Relaxed surfaces of NaCuNi17Sn5In36 (P1)

Miller indices refer to the conventional cell with roughly a = 12.8 Å, b = 12.9 Å, c = 7.9 Å, alpha = 89.4°, beta = 90.1°, gamma = 119.7°. A slab's termination, or an adsorbate's site, needn't be the most stable one. Unless it was free, the lattice is the bulk crystal's, which may come from another functional.

A (010) slab (1 Cu, 36 In, 1 Na, 17 Ni and 5 Sn atoms), relaxed in RPBE with the first 22 atoms held:
60
Lattice="8.1627 0 0 0.0372 13.2676 0 0 0 25.5051" pbc="T T F"
In 6.901 3.327 10.42
In 5.453 6.678 10.406
In 1.394 11.649 11.236
In 1.467 1.685 11.3
Ni 3.571 0.044 11.368
In 3.631 8.786 11.546
In 3.713 4.518 11.64
Ni 0.85 8.98 11.646
In 6.368 0.012 11.675
Ni 0.903 4.284 11.736
In 1.933 6.646 12.816
Ni 7.428 10.914 12.76
Ni 7.468 2.345 12.867
In 4.619 11.162 12.865
In 4.679 2.14 12.967
Ni 4.738 6.679 13.134
In 6.9 4.984 13.246
In 6.86 8.317 13.23
In 2.856 0.045 14.12
In 1.425 9.961 14.091
In 1.477 3.307 14.19
In 8.16 13.234 14.165
In 6.076 0.045 7.455
In 7.025 8.188 7.547
Sn 7.048 4.942 7.564
Sn 3.756 6.622 7.777
Ni 0.921 6.54 7.883
Cu 6.216 10.722 7.887
Ni 6.355 2.523 8.024
Sn 0.609 1.71 8.101
In 0.625 11.581 8.062
In 1.912 8.856 8.908
Ni 4.74 8.896 8.942
In 2.009 4.342 8.994
Ni 4.828 4.412 8.984
In 3.933 11.472 9.07
In 4.1 1.788 9.203
Ni 2.083 0.051 9.322
In 0.24 6.589 10.408
In 6.761 9.879 10.42
In 4.198 5.002 15.159
In 4.237 8.377 15.246
Ni 6.329 6.634 15.258
In 6.358 2.129 15.547
Sn 0.824 6.701 15.5
Ni 3.495 10.975 15.504
In 6.325 11.034 15.451
Ni 3.566 2.362 15.615
Ni 1.963 8.996 16.52
Ni 2.013 4.379 16.603
Ni 7.518 13.158 16.68
In 4.56 13.25 16.757
In 1.287 1.689 17.012
In 7.52 4.477 17.032
Sn 1.368 11.533 16.979
In 7.575 8.861 17.257
In 2.604 6.726 17.915
In 5.637 6.686 18
In 4.267 3.562 18.068
Na 4.345 9.932 18.242

A (010) slab (1 Cu, 36 In, 1 Na, 17 Ni and 5 Sn atoms), relaxed in RPBE with the first 40 atoms held:
60
Lattice="8.1627 0 0 0.0372 13.2676 0 0 0 25.5051" pbc="T T F"
Na 4.345 9.932 6.013
In 4.267 3.562 6.187
In 2.604 6.726 6.341
In 5.637 6.686 6.256
In 7.575 8.861 6.999
In 1.287 1.689 7.243
In 7.52 4.477 7.223
Sn 1.368 11.533 7.276
In 4.56 13.25 7.498
Ni 7.518 13.158 7.575
Ni 2.013 4.379 7.652
Ni 1.963 8.996 7.736
Ni 3.566 2.362 8.641
In 6.358 2.129 8.708
Sn 0.824 6.701 8.755
Ni 3.495 10.975 8.751
In 6.325 11.034 8.805
Ni 6.329 6.634 8.998
In 4.237 8.377 9.009
In 4.198 5.002 9.096
In 2.856 0.045 10.135
In 1.477 3.307 10.065
In 8.16 13.234 10.09
In 1.425 9.961 10.164
In 6.9 4.984 11.009
In 6.86 8.317 11.025
Ni 4.738 6.679 11.121
In 4.679 2.14 11.288
Ni 7.468 2.345 11.389
In 1.933 6.646 11.439
In 4.619 11.162 11.391
Ni 7.428 10.914 11.496
Ni 0.903 4.284 12.519
In 6.368 0.012 12.58
In 3.713 4.518 12.615
Ni 0.85 8.98 12.609
In 3.631 8.786 12.709
Ni 3.571 0.044 12.887
In 1.467 1.685 12.955
In 1.394 11.649 13.019
In 6.867 3.315 13.78
In 0.209 6.59 13.836
In 6.753 9.867 13.835
In 5.409 6.656 13.906
Ni 2.077 0.045 14.932
In 4.085 1.781 15.056
In 1.998 4.348 15.243
In 3.924 11.464 15.192
Ni 4.812 4.394 15.274
In 1.906 8.842 15.339
Ni 4.727 8.892 15.322
Sn 0.602 1.711 16.135
Ni 6.353 2.517 16.196
In 0.616 11.574 16.185
Ni 0.906 6.534 16.365
Cu 6.212 10.715 16.37
Sn 3.728 6.612 16.522
Sn 7.042 4.929 16.666
In 7.013 8.181 16.714
In 6.073 0.042 16.787

A (010) slab with CO added as an adsorbate (1 C, 1 Cu, 36 In, 1 Na, 17 Ni, 1 O and 5 Sn atoms), relaxed in RPBE with the first 40 atoms held:
62
Lattice="8.1627 0 0 0.0372 13.2676 0 0 0 25.5051" pbc="T T F"
Na 4.345 9.932 6.013
In 4.267 3.562 6.187
In 2.604 6.726 6.341
In 5.637 6.686 6.256
In 7.575 8.861 6.999
In 1.287 1.689 7.243
In 7.52 4.477 7.223
Sn 1.368 11.533 7.276
In 4.56 13.25 7.498
Ni 7.518 13.158 7.575
Ni 2.013 4.379 7.652
Ni 1.963 8.996 7.736
Ni 3.566 2.362 8.641
In 6.358 2.129 8.708
Sn 0.824 6.701 8.755
Ni 3.495 10.975 8.751
In 6.325 11.034 8.805
Ni 6.329 6.634 8.998
In 4.237 8.377 9.009
In 4.198 5.002 9.096
In 2.856 0.045 10.135
In 1.477 3.307 10.065
In 8.16 13.234 10.09
In 1.425 9.961 10.164
In 6.9 4.984 11.009
In 6.86 8.317 11.025
Ni 4.738 6.679 11.121
In 4.679 2.14 11.288
Ni 7.468 2.345 11.389
In 1.933 6.646 11.439
In 4.619 11.162 11.391
Ni 7.428 10.914 11.496
Ni 0.903 4.284 12.519
In 6.368 0.012 12.58
In 3.713 4.518 12.615
Ni 0.85 8.98 12.609
In 3.631 8.786 12.709
Ni 3.571 0.044 12.887
In 1.467 1.685 12.955
In 1.394 11.649 13.019
In 6.886 3.285 13.82
In 0.205 6.602 13.823
In 6.761 9.822 13.805
In 5.405 6.687 13.889
Ni 2.078 0.067 14.949
In 4.054 1.848 15.056
Ni 4.819 4.439 15.211
In 2.059 4.473 15.239
In 3.93 11.485 15.213
In 1.964 8.825 15.328
Ni 4.757 8.921 15.314
In 6.564 0.033 15.619
Sn 0.785 1.909 16.192
Cu 6.279 10.763 16.298
In 0.792 11.476 16.332
Ni 6.351 2.562 16.372
Ni 0.932 6.6 16.358
Sn 7.02 5.079 16.564
Sn 3.811 6.664 16.572
In 7.067 8.277 16.748
C 5.782 2.299 18.031
O 5.422 2.121 19.121
